Relaxed structures from a DFT study of Mo(N(CH3)2)4 adsorbed on Mo(110) precovered with 4.6 NH per nm²

They can include metastable forms and reference structures, such as a clean host or a free molecule. Learned potentials proposed many of the starting structures, and made any amorphous part.

A slab (C8H32Mo101N12), relaxed in rev-vdW-DF2 with the first 50 atoms held:
153
Lattice="13.6343 0 0 -4.5448 12.8545 0 0 0 25" pbc="T T F"
Mo 0 0 6
Mo 2.727 0 6
Mo 5.454 0 6
Mo 8.181 0 6
Mo 10.907 0 6
Mo -0.909 2.571 6
Mo 1.818 2.571 6
Mo 4.545 2.571 6
Mo 7.272 2.571 6
Mo 9.998 2.571 6
Mo -1.818 5.142 6
Mo 0.909 5.142 6
Mo 3.636 5.142 6
Mo 6.363 5.142 6
Mo 9.089 5.142 6
Mo -2.727 7.713 6
Mo 0 7.713 6
Mo 2.727 7.713 6
Mo 5.454 7.713 6
Mo 8.181 7.713 6
Mo -3.636 10.284 6
Mo -0.909 10.284 6
Mo 1.818 10.284 6
Mo 4.545 10.284 6
Mo 7.272 10.284 6
Mo 0.909 1.286 8.226
Mo 3.636 1.286 8.226
Mo 6.363 1.286 8.226
Mo 9.089 1.286 8.226
Mo 11.816 1.286 8.226
Mo 0 3.856 8.226
Mo 2.727 3.856 8.226
Mo 5.454 3.856 8.226
Mo 8.181 3.856 8.226
Mo 10.907 3.856 8.226
Mo -0.909 6.427 8.226
Mo 1.818 6.427 8.226
Mo 4.545 6.427 8.226
Mo 7.272 6.427 8.226
Mo 9.999 6.427 8.226
Mo -1.818 8.998 8.226
Mo 0.909 8.998 8.226
Mo 3.636 8.998 8.226
Mo 6.363 8.998 8.226
Mo 9.089 8.998 8.226
Mo -2.727 11.569 8.226
Mo 0 11.569 8.226
Mo 2.727 11.569 8.226
Mo 5.454 11.569 8.226
Mo 8.181 11.569 8.226
Mo 1.813 2.556 10.442
Mo 7.29 2.597 10.435
Mo 12.705 2.556 10.44
Mo 9.118 5.149 10.429
Mo 2.758 7.732 10.415
Mo 10.908 7.681 10.431
Mo 5.445 7.752 10.446
Mo -3.625 10.257 10.443
Mo -0.939 10.254 10.439
Mo 0.921 12.849 10.408
Mo 6.344 12.829 10.405
Mo 4.572 2.575 10.451
Mo 10.002 2.555 10.453
Mo -1.801 5.127 10.509
Mo 3.64 5.148 10.472
Mo 6.376 5.146 10.462
Mo 0.924 5.155 10.461
Mo 0.021 7.708 10.456
Mo 8.152 7.738 10.453
Mo 1.837 10.275 10.479
Mo 4.576 10.261 10.462
Mo 7.257 10.304 10.479
Mo -1.812 12.839 10.499
Mo 3.644 12.842 10.486
Mo 9.087 12.841 10.471
Mo 7.287 6.381 12.55
Mo 8.216 11.612 12.536
Mo 0.899 1.314 12.633
Mo 3.595 1.288 12.642
Mo 9.173 1.283 12.558
Mo 11.836 1.32 12.619
Mo 8.183 3.82 12.638
Mo 1.751 6.431 12.645
Mo 4.509 6.381 12.595
Mo 9.929 6.482 12.594
Mo 0.939 8.92 12.563
Mo -1.781 9.009 12.641
Mo 9.154 9.033 12.555
Mo 0.113 11.549 12.638
Mo 2.814 11.519 12.633
Mo 6.316 1.224 12.656
Mo 0.11 3.802 12.654
Mo 2.784 3.8 12.66
Mo 5.485 3.792 12.661
Mo 10.896 3.897 12.718
Mo -0.958 6.422 12.723
Mo -2.667 11.59 12.745
Mo 3.659 8.91 12.795
Mo 5.498 11.573 12.78
Mo 6.355 8.993 12.854
N 6.894 2.801 13.932
N 12.308 2.867 13.924
N 4.138 4.789 13.931
N 0.466 5.466 13.947
N 11.181 5.579 13.928
N -1.234 10.554 13.928
N 2.208 0.42 13.951
N 1.453 12.467 13.967
H 7.743 6.585 14.735
H 9.059 8.49 14.78
H 12.382 2.883 14.948
N 6.936 8.547 14.92
H 2.301 0.437 14.973
H 6.951 2.777 14.957
H 4.039 4.787 14.954
H 0.483 5.404 14.972
H 11.24 5.542 14.952
H 5.953 6.654 15.034
N 3.284 8.908 15.014
Mo 5.156 9.853 15.045
H -1.161 10.509 14.952
N 5.477 11.927 14.99
H 1.35 12.522 14.989
H 9.181 1.011 15.105
H 1.179 9.058 15.123
H 8.368 10.115 15.164
H 2.046 10.623 15.187
H 7.603 11.78 15.165
C 6.907 7.129 15.283
C 8.248 9.044 15.347
H 3.456 12.528 15.263
H 2.436 7.02 15.447
H 4.209 7.03 15.407
H 11.478 0.535 15.456
C 2.084 9.583 15.52
C 4.468 12.845 15.535
C 6.755 12.31 15.62
C 3.335 7.611 15.713
H 7.133 6.939 16.352
H 8.47 8.836 16.412
H 9.102 0.088 16.633
H 2.024 9.533 16.624
H 6.736 12.1 16.708
H 3.363 7.762 16.809
N 5.318 9.729 17.087
H 3.619 10.995 17.238
H 6.95 8.448 17.504
C 4.336 10.461 17.873
C 6.189 9.037 18.015
H 3.761 9.78 18.536
H 4.824 11.207 18.536
H 5.611 8.351 18.67
H 6.707 9.752 18.69

A slab (C8H32Mo101N12), relaxed in rev-vdW-DF2 with the first 50 atoms held:
153
Lattice="13.6343 0 0 -4.5448 12.8545 0 0 0 25" pbc="T T F"
Mo 0 0 6
Mo 2.727 0 6
Mo 5.454 0 6
Mo 8.181 0 6
Mo 10.907 0 6
Mo -0.909 2.571 6
Mo 1.818 2.571 6
Mo 4.545 2.571 6
Mo 7.272 2.571 6
Mo 9.998 2.571 6
Mo -1.818 5.142 6
Mo 0.909 5.142 6
Mo 3.636 5.142 6
Mo 6.363 5.142 6
Mo 9.089 5.142 6
Mo -2.727 7.713 6
Mo 0 7.713 6
Mo 2.727 7.713 6
Mo 5.454 7.713 6
Mo 8.181 7.713 6
Mo -3.636 10.284 6
Mo -0.909 10.284 6
Mo 1.818 10.284 6
Mo 4.545 10.284 6
Mo 7.272 10.284 6
Mo 0.909 1.286 8.226
Mo 3.636 1.286 8.226
Mo 6.363 1.286 8.226
Mo 9.089 1.286 8.226
Mo 11.816 1.286 8.226
Mo 0 3.856 8.226
Mo 2.727 3.856 8.226
Mo 5.454 3.856 8.226
Mo 8.181 3.856 8.226
Mo 10.907 3.856 8.226
Mo -0.909 6.427 8.226
Mo 1.818 6.427 8.226
Mo 4.545 6.427 8.226
Mo 7.272 6.427 8.226
Mo 9.999 6.427 8.226
Mo -1.818 8.998 8.226
Mo 0.909 8.998 8.226
Mo 3.636 8.998 8.226
Mo 6.363 8.998 8.226
Mo 9.089 8.998 8.226
Mo -2.727 11.569 8.226
Mo 0 11.569 8.226
Mo 2.727 11.569 8.226
Mo 5.454 11.569 8.226
Mo 8.181 11.569 8.226
Mo 7.286 2.611 10.447
Mo 12.703 2.551 10.42
Mo 6.402 5.143 10.441
Mo 9.123 5.147 10.438
Mo 0.92 5.169 10.42
Mo 2.751 7.741 10.394
Mo 10.913 7.679 10.438
Mo 10.01 10.246 10.441
Mo -0.941 10.257 10.446
Mo 6.344 12.823 10.394
Mo 0.914 12.851 10.414
Mo 1.844 2.553 10.487
Mo 4.576 2.58 10.484
Mo 9.999 2.557 10.451
Mo -1.801 5.13 10.504
Mo 3.653 5.146 10.468
Mo 0.013 7.716 10.451
Mo 5.441 7.724 10.48
Mo 8.155 7.731 10.46
Mo 1.836 10.277 10.48
Mo 4.579 10.26 10.456
Mo 7.256 10.292 10.48
Mo -1.816 12.822 10.484
Mo 3.648 12.84 10.48
Mo 9.091 12.837 10.468
Mo 4.53 6.387 12.529
Mo 8.213 11.596 12.529
Mo 6.392 1.171 12.649
Mo 0.868 1.302 12.648
Mo 9.183 1.274 12.553
Mo 11.823 1.292 12.6
Mo 0.076 3.802 12.612
Mo 8.175 3.805 12.643
Mo 2.697 3.889 12.649
Mo 7.275 6.347 12.563
Mo 1.813 6.419 12.599
Mo 9.946 6.465 12.597
Mo 0.951 8.914 12.553
Mo -1.772 9.02 12.643
Mo 9.166 9.022 12.562
Mo 2.83 11.496 12.64
Mo 0.117 11.579 12.648
Mo 3.618 1.298 12.726
Mo 5.423 3.758 12.737
Mo 10.921 3.869 12.727
Mo -0.915 6.409 12.727
Mo -2.644 11.63 12.737
Mo 3.662 8.944 12.785
Mo 5.513 11.562 12.785
Mo 6.374 8.989 12.871
N 6.894 2.782 13.924
N 12.389 2.795 13.915
N 0.588 5.381 13.915
N 11.219 5.564 13.927
N -1.233 10.568 13.923
N 2.161 0.448 13.993
N 3.933 2.955 13.993
N 1.486 12.446 13.981
H 7.752 6.598 14.781
H 9.087 8.499 14.785
H 6.949 2.73 14.948
H 12.467 2.798 14.939
H 0.611 5.307 14.938
N 6.967 8.569 14.935
H -1.165 10.534 14.947
H 2.189 0.473 15.019
H 3.919 2.92 15.02
H 11.268 5.529 14.952
N 3.329 8.84 14.991
N 5.495 11.909 14.994
H 1.397 12.509 15.004
H 9.16 0.971 15.137
H 5.978 6.682 15.119
H 1.227 9.011 15.126
Mo 5.174 9.837 15.064
H 8.405 10.138 15.123
H 4.161 6.877 15.158
H 7.625 11.798 15.158
C 6.937 7.159 15.336
C 8.282 9.074 15.34
H 2.111 10.558 15.28
H 3.465 12.466 15.289
H 11.468 0.535 15.473
H 2.423 6.99 15.462
C 3.389 7.507 15.621
C 2.141 9.498 15.551
C 6.769 12.305 15.625
C 4.472 12.8 15.558
H 7.181 7 16.405
H 8.512 8.897 16.409
H 2.09 9.379 16.649
H 9.114 0.027 16.657
H 3.59 7.592 16.706
H 6.758 12.08 16.709
N 5.34 9.713 17.106
H 3.606 10.933 17.255
H 7.035 8.519 17.535
C 4.334 10.415 17.89
C 6.239 9.067 18.04
H 3.774 9.714 18.546
H 4.798 11.171 18.558
H 5.694 8.352 18.692
H 6.714 9.808 18.717

A slab (C8H32Mo101N12), relaxed in rev-vdW-DF2 with the first 50 atoms held:
153
Lattice="13.6343 0 0 -4.5448 12.8545 0 0 0 25" pbc="T T F"
Mo 0 0 6
Mo 2.727 0 6
Mo 5.454 0 6
Mo 8.181 0 6
Mo 10.907 0 6
Mo -0.909 2.571 6
Mo 1.818 2.571 6
Mo 4.545 2.571 6
Mo 7.272 2.571 6
Mo 9.998 2.571 6
Mo -1.818 5.142 6
Mo 0.909 5.142 6
Mo 3.636 5.142 6
Mo 6.363 5.142 6
Mo 9.089 5.142 6
Mo -2.727 7.713 6
Mo 0 7.713 6
Mo 2.727 7.713 6
Mo 5.454 7.713 6
Mo 8.181 7.713 6
Mo -3.636 10.284 6
Mo -0.909 10.284 6
Mo 1.818 10.284 6
Mo 4.545 10.284 6
Mo 7.272 10.284 6
Mo 0.909 1.286 8.226
Mo 3.636 1.286 8.226
Mo 6.363 1.286 8.226
Mo 9.089 1.286 8.226
Mo 11.816 1.286 8.226
Mo 0 3.856 8.226
Mo 2.727 3.856 8.226
Mo 5.454 3.856 8.226
Mo 8.181 3.856 8.226
Mo 10.907 3.856 8.226
Mo -0.909 6.427 8.226
Mo 1.818 6.427 8.226
Mo 4.545 6.427 8.226
Mo 7.272 6.427 8.226
Mo 9.999 6.427 8.226
Mo -1.818 8.998 8.226
Mo 0.909 8.998 8.226
Mo 3.636 8.998 8.226
Mo 6.363 8.998 8.226
Mo 9.089 8.998 8.226
Mo -2.727 11.569 8.226
Mo 0 11.569 8.226
Mo 2.727 11.569 8.226
Mo 5.454 11.569 8.226
Mo 8.181 11.569 8.226
Mo 5.468 0.009 10.433
Mo 13.626 0.001 10.426
Mo 1.814 2.599 10.37
Mo 9.092 5.098 10.404
Mo 3.632 5.154 10.439
Mo -2.716 7.695 10.431
Mo -0.019 7.745 10.443
Mo 5.43 7.749 10.442
Mo -0.9 10.308 10.431
Mo 7.248 10.253 10.438
Mo 2.735 0.006 10.488
Mo 4.569 2.575 10.479
Mo 7.298 2.556 10.482
Mo 9.995 2.552 10.468
Mo 12.719 2.585 10.491
Mo 6.37 5.143 10.464
Mo -1.808 5.158 10.46
Mo 0.896 5.167 10.476
Mo 2.719 7.719 10.457
Mo 8.174 7.702 10.488
Mo -3.622 10.267 10.493
Mo 1.829 10.287 10.466
Mo 4.581 10.258 10.461
Mo 3.646 12.828 10.451
Mo 6.38 12.834 10.472
Mo 2.803 11.522 12.513
Mo 11.957 1.205 12.611
Mo 9.206 1.255 12.62
Mo 0.998 1.416 12.619
Mo 3.591 1.375 12.591
Mo 0.047 3.871 12.647
Mo 2.697 3.873 12.639
Mo 9.869 6.325 12.584
Mo 4.526 6.438 12.604
Mo 7.271 6.368 12.558
Mo 1.735 6.456 12.56
Mo 9.17 8.942 12.594
Mo 0.933 8.969 12.558
Mo 8.151 11.443 12.587
Mo -2.825 11.665 12.648
Mo 6.395 1.23 12.714
Mo 8.165 3.807 12.741
Mo 5.427 3.886 12.65
Mo 10.917 3.851 12.718
Mo -1.015 6.462 12.697
Mo -1.677 9.165 12.683
Mo 0.035 11.621 12.713
Mo 3.659 8.913 12.816
Mo 5.494 11.536 12.801
Mo 6.362 8.987 12.882
N 13.62 0.024 13.782
N -2.645 7.641 13.768
N 4.874 0.437 13.946
N 4.029 4.871 13.903
N 9.591 2.83 13.965
N 6.686 2.939 13.954
N -1.297 4.775 13.962
N -1.48 10.803 13.979
H -0.007 0.062 14.808
H -2.693 7.618 14.797
H 0.912 9.007 14.845
H 3.933 4.877 14.925
H 8.987 8.649 14.922
H 4.799 0.487 14.97
H 9.598 2.792 14.991
H 6.696 2.9 14.98
H -1.308 4.811 14.987
H 7.624 6.666 14.953
N 6.87 8.657 14.996
N 3.037 8.923 14.97
Mo 5 9.776 15.04
H 1.724 10.609 15.024
H -1.475 10.858 15.005
N 5.181 11.855 15.015
H 3.071 12.141 15.133
H 5.852 6.794 15.197
H 8.258 10.257 15.23
H 8.577 0.762 15.285
H 2.176 7.003 15.272
C 1.771 9.559 15.336
H 3.948 7.054 15.434
C 8.16 9.19 15.449
C 6.81 7.26 15.453
H 7.255 11.846 15.463
H 11.02 0.584 15.581
C 3.03 7.612 15.644
C 4.002 12.542 15.56
C 6.34 12.356 15.777
H 1.556 9.481 16.42
H 6.98 7.16 16.542
H 8.35 9.024 16.528
H 2.927 7.735 16.739
H 3.967 12.461 16.662
H 6.191 12.198 16.862
N 4.999 9.624 17.109
H 3.07 10.504 17.25
H 6.912 8.849 17.586
C 3.855 10.081 17.883
C 5.996 9.188 18.067
H 3.41 9.259 18.486
H 4.154 10.867 18.609
H 5.613 8.357 18.698
H 6.267 10.009 18.767

A slab (C8H32Mo101N12), relaxed in rev-vdW-DF2 with the first 50 atoms held:
153
Lattice="13.6343 0 0 -4.5448 12.8545 0 0 0 25" pbc="T T F"
Mo 0 0 6
Mo 2.727 0 6
Mo 5.454 0 6
Mo 8.181 0 6
Mo 10.907 0 6
Mo -0.909 2.571 6
Mo 1.818 2.571 6
Mo 4.545 2.571 6
Mo 7.272 2.571 6
Mo 9.998 2.571 6
Mo -1.818 5.142 6
Mo 0.909 5.142 6
Mo 3.636 5.142 6
Mo 6.363 5.142 6
Mo 9.089 5.142 6
Mo -2.727 7.713 6
Mo 0 7.713 6
Mo 2.727 7.713 6
Mo 5.454 7.713 6
Mo 8.181 7.713 6
Mo -3.636 10.284 6
Mo -0.909 10.284 6
Mo 1.818 10.284 6
Mo 4.545 10.284 6
Mo 7.272 10.284 6
Mo 0.909 1.286 8.226
Mo 3.636 1.286 8.226
Mo 6.363 1.286 8.226
Mo 9.089 1.286 8.226
Mo 11.816 1.286 8.226
Mo 0 3.856 8.226
Mo 2.727 3.856 8.226
Mo 5.454 3.856 8.226
Mo 8.181 3.856 8.226
Mo 10.907 3.856 8.226
Mo -0.909 6.427 8.226
Mo 1.818 6.427 8.226
Mo 4.545 6.427 8.226
Mo 7.272 6.427 8.226
Mo 9.999 6.427 8.226
Mo -1.818 8.998 8.226
Mo 0.909 8.998 8.226
Mo 3.636 8.998 8.226
Mo 6.363 8.998 8.226
Mo 9.089 8.998 8.226
Mo -2.727 11.569 8.226
Mo 0 11.569 8.226
Mo 2.727 11.569 8.226
Mo 5.454 11.569 8.226
Mo 8.181 11.569 8.226
Mo 7.293 2.595 10.413
Mo 12.696 2.55 10.426
Mo 0.939 5.168 10.436
Mo 9.134 5.158 10.425
Mo 0.018 7.715 10.447
Mo 2.769 7.736 10.412
Mo 10.916 7.685 10.437
Mo -0.945 10.258 10.443
Mo 10.004 10.262 10.443
Mo 0.897 12.84 10.403
Mo 6.318 12.831 10.413
Mo 1.808 2.558 10.454
Mo 4.572 2.574 10.46
Mo 9.992 2.555 10.459
Mo -1.792 5.126 10.504
Mo 3.659 5.139 10.486
Mo 6.385 5.146 10.472
Mo 5.446 7.75 10.455
Mo 8.159 7.739 10.457
Mo 1.83 10.273 10.477
Mo 4.574 10.264 10.457
Mo 7.253 10.305 10.48
Mo -1.831 12.846 10.503
Mo 3.627 12.844 10.493
Mo 9.076 12.848 10.477
Mo 8.19 11.601 12.537
Mo 6.243 1.14 12.628
Mo 11.76 1.284 12.593
Mo 9.061 1.359 12.602
Mo 0.153 3.874 12.615
Mo 8.25 3.914 12.605
Mo 1.772 6.448 12.612
Mo 4.52 6.359 12.619
Mo 7.316 6.388 12.563
Mo 9.962 6.472 12.602
Mo 0.937 8.921 12.558
Mo -1.782 9.029 12.648
Mo 9.154 9.032 12.559
Mo 2.805 11.486 12.634
Mo 3.53 1.289 12.655
Mo 0.813 1.368 12.676
Mo 5.585 3.729 12.664
Mo 2.822 3.813 12.676
Mo 10.986 3.871 12.717
Mo -0.928 6.437 12.727
Mo 0.071 11.532 12.651
Mo -2.712 11.627 12.747
Mo 3.663 8.904 12.8
Mo 6.359 8.998 12.849
Mo 5.46 11.587 12.78
N 7.263 2.541 13.81
N 12.612 2.676 13.875
N 4.251 4.727 13.928
N 0.516 5.482 13.948
N 11.226 5.555 13.932
N -1.308 10.591 13.945
N 2.144 0.451 13.976
N 1.444 12.407 13.971
H 9.089 8.513 14.746
H 7.301 2.539 14.837
H 7.755 6.625 14.781
H 12.634 2.697 14.902
H 4.138 4.734 14.949
N 6.968 8.598 14.919
H 2.257 0.436 14.996
H 0.541 5.413 14.972
H 11.283 5.532 14.956
H 1.111 8.924 14.999
N 3.228 8.866 15.009
Mo 5.122 9.808 15.034
H -1.241 10.541 14.969
N 5.474 11.867 14.996
H 1.358 12.481 14.993
H 5.97 6.716 15.071
H 8.419 10.154 15.129
H 7.606 11.79 15.123
H 1.91 10.526 15.155
H 9.126 0.906 15.259
C 6.927 7.187 15.316
C 8.29 9.086 15.318
H 3.441 12.386 15.319
H 2.432 6.944 15.391
H 4.203 7.013 15.413
H 11.427 0.501 15.514
C 1.976 9.479 15.458
C 6.75 12.263 15.623
C 4.444 12.713 15.615
C 3.3 7.564 15.694
H 7.141 7.026 16.39
H 8.536 8.88 16.379
H 1.843 9.39 16.554
H 6.759 11.995 16.698
H 4.537 12.717 16.717
H 3.287 7.698 16.793
N 5.248 9.649 17.08
H 3.426 10.73 17.23
H 7.061 8.644 17.501
C 4.17 10.234 17.864
C 6.196 9.071 18.008
H 3.645 9.467 18.473
H 5.726 8.269 18.619
H 4.561 10.989 18.578
H 6.568 9.831 18.727
